Relaxed structures: Ag3NbSe2Te2

One point defect at a time was put into Ag3NbSe2Te2: Ag-on-Nb antisite; Nb-on-Te antisite; Nb interstitial. The perfect cell has 32 atoms. Its lattice was held, and the atoms relaxed.

A neutral Ag-on-Nb antisite in Ag3NbSe2Te2 (Cmm2), 32-atom cell, spin-polarized, relaxed in r2SCAN:
{"group": "Fmm2", "cell": {"a": 17.355, "b": 18.369, "c": 12.606}, "sites": [["Ag", "4a", 0, 0, 0.0051], ["Ag", "4a", 0, 0, 0.246], ["Ag", "4a", 0, 0, 0.4948], ["Ag", "8b", 0.25, 0.25, 0.0001], ["Ag", "16e", 0.1202, 0.1241, 0.2481], ["Ag", "16e", 0.1246, 0.1253, 0.7536], ["Nb", "4a", 0, 0, 0.75], ["Nb", "8b", 0.25, 0.25, 0.2506], ["Se", "8c", 0, 0.1085, 0.6362], ["Se", "8c", 0, 0.1171, 0.1249], ["Se", "16e", 0.2497, 0.141, 0.1381], ["Te", "8d", 0.1276, 0, 0.8746], ["Te", "8d", 0.1325, 0, 0.3738], ["Te", "16e", 0.1215, 0.2486, 0.3733]]}

A neutral Ag-on-Nb antisite in Ag3NbSe2Te2 (Cmm2), 32-atom cell, spin-polarized, relaxed in PBEsol (doubtful):
{"group": "Fmm2", "cell": {"a": 16.986, "b": 18.001, "c": 12.359}, "sites": [["Ag", "4a", 0, 0, 0.004], ["Ag", "4a", 0, 0, 0.2457], ["Ag", "4a", 0, 0, 0.4971], ["Ag", "8b", 0.25, 0.25, 0.001], ["Ag", "16e", 0.121, 0.1249, 0.2476], ["Ag", "16e", 0.1248, 0.1251, 0.7537], ["Nb", "4a", 0, 0, 0.7504], ["Nb", "8b", 0.25, 0.25, 0.2508], ["Se", "8c", 0, 0.1106, 0.6342], ["Se", "8c", 0, 0.1188, 0.1223], ["Se", "16e", 0.2495, 0.1385, 0.1358], ["Te", "8d", 0.1309, 0, 0.8774], ["Te", "8d", 0.134, 0, 0.3744], ["Te", "16e", 0.1189, 0.2488, 0.3756]]}

A neutral Nb-on-Te antisite in Ag3NbSe2Te2 (Cmm2), 32-atom cell, spin-polarized, relaxed in r2SCAN:
32
Lattice="-8.6777 0 6.3032 8.6777 0 6.3032 0 9.1844 -6.3032" pbc="T T T"
Ag 1.975 6.865 -3.091
Se -0.134 7.268 -1.568
Te 1.985 4.407 1.377
Te -2.209 4.637 1.477
Te 2.042 0 1.682
Ag 1.848 6.863 2.516
Nb -4.476 4.592 2.939
Nb 4.202 4.593 2.939
Ag -2.193 2.397 3.132
Ag 6.485 6.788 3.132
Ag -2.032 6.933 3.09
Nb -0.156 0 3.247
Ag 1.975 2.32 3.212
Se -4.634 2.463 4.255
Se 4.043 6.721 4.255
Se 4.296 2.683 4.446
Se -4.381 6.502 4.446
Se -0.134 1.916 4.735
Se 0.012 7.11 4.771
Ag -4.426 4.461 6.132
Ag 4.252 4.724 6.132
Ag 8.45 0 6.413
Ag 1.45 0 7.232
Te 1.985 4.778 7.68
Te -1.601 0 7.79
Te -2.209 4.547 7.78
Te 6.202 0 8.022
Ag 1.848 2.322 8.819
Ag -2.032 2.251 9.393
Nb 3.341 0 9.511
Nb 0.246 0 9.742
Se 0.012 2.074 11.075

A neutral Nb-on-Te antisite in Ag3NbSe2Te2 (Cmm2), 32-atom cell, spin-polarized, relaxed in PBEsol:
32
Lattice="-8.4932 0 6.1796 8.4932 0 6.1796 0 9.0006 -6.1796" pbc="T T T"
Ag 1.909 6.707 -3.05
Se -0.195 7.113 -1.573
Te 1.887 4.408 1.387
Te -2.137 4.488 1.466
Te 2.101 0 1.63
Ag 1.892 6.778 2.653
Nb -4.387 4.476 2.949
Nb 4.106 4.525 2.949
Ag -2.269 2.223 3.047
Ag -2.066 6.802 2.964
Ag 6.224 6.778 3.047
Nb -0.158 0 3.097
Ag 1.909 2.294 3.13
Se -4.538 2.343 4.317
Se 3.955 6.657 4.317
Se 4.187 2.557 4.387
Se -4.306 6.444 4.387
Se -0.195 1.888 4.606
Se -0.042 6.934 4.623
Ag -4.348 4.451 6.055
Ag 4.146 4.55 6.055
Ag 8.415 0 6.217
Ag 1.616 0 7.171
Te -1.606 0 7.502
Te 6.049 0 7.635
Te -2.137 4.513 7.646
Te 1.887 4.593 7.567
Ag 1.892 2.222 8.832
Ag -2.066 2.199 9.143
Nb 3.647 0 9.218
Nb 0.146 0 9.467
Se -0.042 2.066 10.802

A neutral Nb interstitial in Ag3NbSe2Te2 (Cmm2), 32-atom cell, spin-polarized, relaxed in r2SCAN:
33
Lattice="-8.6777 0 6.3032 8.6777 0 6.3032 0 9.1844 -6.3032" pbc="T T T"
Te 2.148 9.161 -4.656
Ag 2.052 6.846 -3.095
Ag -2.265 6.939 -3.118
Se -0.106 7.2 -1.637
Ag -0.108 9.147 0.124
Ag 8.504 9.062 0.116
Ag -0.011 2.508 1.209
Te 2.106 4.64 1.544
Te -2.118 4.53 1.61
Te -2.447 0.117 1.722
Te 6.546 4.622 1.692
Te 2.128 9.169 1.688
Ag 2.087 2.335 3.144
Nb -0.091 0.045 3.215
Ag -6.55 2.279 3.21
Ag 6.46 2.322 3.217
Nb -4.395 4.573 3.163
Nb 4.283 4.604 3.19
Ag -2.248 6.861 3.171
Ag 2.074 6.867 3.192
Nb -2.066 2.304 3.324
Nb -0.083 9.173 3.256
Se -4.256 2.476 4.58
Se 4.241 2.597 4.606
Se -4.413 6.551 4.625
Se 4.246 6.59 4.635
Se -0.094 7.147 4.655
Se -0.052 2.08 4.786
Ag -4.286 4.518 6.323
Ag 4.245 4.588 6.359
Te -2.317 0.007 8.022
Te 2.019 4.559 7.958
Se -0.048 2.015 10.988

A neutral Nb interstitial in Ag3NbSe2Te2 (Cmm2), 32-atom cell, spin-polarized, relaxed in PBEsol:
33
Lattice="-8.4932 0 6.1796 8.4932 0 6.1796 0 9.0006 -6.1796" pbc="T T T"
Te 2.149 8.961 -4.586
Ag 1.991 6.699 -3.047
Se -0.102 6.998 -1.572
Ag 8.327 8.858 0.107
Ag -0.089 8.95 0.116
Ag 0.005 2.444 1.175
Te 2.03 4.544 1.481
Te -2.063 4.471 1.557
Te 6.457 4.529 1.622
Te 2.133 8.974 1.641
Te -2.422 0.146 1.695
Ag -6.425 2.232 3.142
Ag 2.061 2.281 3.091
Ag 6.328 2.277 3.15
Nb -4.33 4.491 3.096
Nb 4.199 4.515 3.122
Ag -2.226 6.742 3.121
Ag 2.021 6.714 3.138
Ag 6.288 6.8 3.109
Nb -0.073 0.035 3.167
Nb -0.085 8.981 3.197
Nb -1.995 2.302 3.279
Se -4.181 2.397 4.503
Se 4.162 2.514 4.55
Se -4.352 6.463 4.563
Se 4.162 6.51 4.559
Se -0.108 6.948 4.591
Se -0.013 2.06 4.744
Ag -4.189 4.423 6.181
Ag 4.137 4.517 6.212
Te -2.307 0.012 7.83
Te 1.913 4.465 7.762
Se -0.048 2.008 10.802
